Relaxed crystal structures

BaPdP (P21/c), relaxed in r2SCAN:
{"group": "P2_1/c", "cell": {"a": 6.335, "b": 7.816, "c": 7.879, "beta": 129.01}, "sites": [["Ba", "4e", 0.3692, 0.5185, 0.186], ["Pd", "4e", 0.001, 0.1224, 0.8802], ["P", "4e", 0.0719, 0.1737, 0.2106]]}

SrPdP (P21/c), relaxed in r2SCAN:
{"group": "P2_1/c", "cell": {"a": 6.052, "b": 7.683, "c": 7.784, "beta": 129.44}, "sites": [["Sr", "4e", 0.3683, 0.5178, 0.1808], ["Pd", "4e", 0.0056, 0.1236, 0.882], ["P", "4e", 0.0898, 0.1738, 0.2188]]}

BaAcPd2P2 (P21), relaxed in r2SCAN:
{"group": "P2_1", "cell": {"a": 6.595, "b": 6.541, "c": 6.554, "beta": 90.91}, "sites": [["Ba", "2a", 0.0985, 0.115, 0.8567], ["Ac", "2a", 0.406, 0.9161, 0.3427], ["Pd", "2a", 0.4078, 0.4187, 0.1603], ["Pd", "2a", 0.0988, 0.6088, 0.6472], ["P", "2a", 0.8138, 0.8269, 0.5699], ["P", "2a", 0.6711, 0.1866, 0.0753]]}

Ba4Pd5P3 (P1), relaxed in r2SCAN:
{"group": "P1", "cell": {"a": 6.386, "b": 7.983, "c": 7.987, "alpha": 86.89, "beta": 129.94, "gamma": 90.39}, "sites": [["Ba", "1a", 0.365, 0.5185, 0.184], ["Ba", "1a", 0.5881, 0.0224, 0.2637], ["Ba", "1a", 0.6195, 0.4718, 0.8061], ["Ba", "1a", 0.3465, 0.9761, 0.6527], ["Pd", "1a", -0.0411, 0.1044, 0.8147], ["Pd", "1a", 0.9885, 0.6274, 0.6147], ["Pd", "1a", 0.981, 0.8472, 0.0831], ["Pd", "1a", -0.0038, 0.3923, 0.3846], ["Pd", "1a", 0.0175, 0.1718, 0.1725], ["P", "1a", 0.9069, 0.6782, 0.2769], ["P", "1a", 0.8877, 0.8208, 0.7522], ["P", "1a", 0.0695, 0.3322, 0.7095]]}

Ba3Pd4P4 (P1), relaxed in r2SCAN:
{"group": "P1", "cell": {"a": 7.282, "b": 6.631, "c": 7.729, "alpha": 92.39, "beta": 128.76, "gamma": 90.46}, "sites": [["Ba", "1a", 0.369, 0.5185, 0.186], ["Ba", "1a", 0.7393, -0.0062, 0.3186], ["Ba", "1a", 0.6935, 0.2729, 0.8067], ["Pd", "1a", 0.1156, 0.0085, 0.9048], ["Pd", "1a", 0.9757, 0.515, 0.5932], ["Pd", "1a", 0.9727, 0.783, 0.0912], ["Pd", "1a", 0.1195, 0.284, 0.4051], ["P", "1a", 0.2488, 0.0608, 0.2695], ["P", "1a", 0.8736, 0.5556, 0.2421], ["P", "1a", 0.8424, 0.7329, 0.7257], ["P", "1a", 0.2136, 0.2395, 0.7604]]}

Ba2Pd2P2H (P21), relaxed in r2SCAN:
{"group": "P2_1", "cell": {"a": 6.524, "b": 7.807, "c": 7.761, "beta": 128.75}, "sites": [["Ba", "2a", 0.3566, 0.5185, 0.9323], ["Ba", "2a", 0.6126, 0.4814, 0.5491], ["Pd", "2a", 0.007, 0.1237, 0.6358], ["Pd", "2a", 0.0499, 0.8772, 0.905], ["P", "2a", 0.1094, 0.1778, 0.9807], ["P", "2a", 0.9447, 0.8255, 0.5519], ["H", "2a", 0.3589, 0.8132, 0.1302]]}

RaBaPd2P2 (P21), relaxed in r2SCAN:
{"group": "P2_1", "cell": {"a": 6.661, "b": 6.646, "c": 6.658, "beta": 90.3}, "sites": [["Ra", "2a", 0.1165, 0.116, 0.8666], ["Ba", "2a", 0.3887, 0.8865, 0.3621], ["Pd", "2a", 0.4033, 0.3993, 0.1526], ["Pd", "2a", 0.1005, 0.5977, 0.6482], ["P", "2a", 0.831, 0.8311, 0.585], ["P", "2a", 0.6632, 0.1617, 0.0853]]}

RaPdP (P213), relaxed in PBEsol:
{"group": "P2_13", "cell": {"a": 6.618}, "sites": [["Ra", "4a", 0.1174, 0.1174, 0.1174], ["Pd", "4a", 0.4011, 0.4011, 0.4011], ["P", "4a", 0.8365, 0.8365, 0.8365]]}

RaPdP (P21/c), relaxed in PBEsol:
{"group": "P2_1/c", "cell": {"a": 6.419, "b": 7.786, "c": 7.876, "beta": 128.76}, "sites": [["Ra", "4e", 0.3714, 0.5208, 0.1894], ["Pd", "4e", -0.0002, 0.1228, 0.8803], ["P", "4e", 0.0711, 0.1735, 0.2104]]}
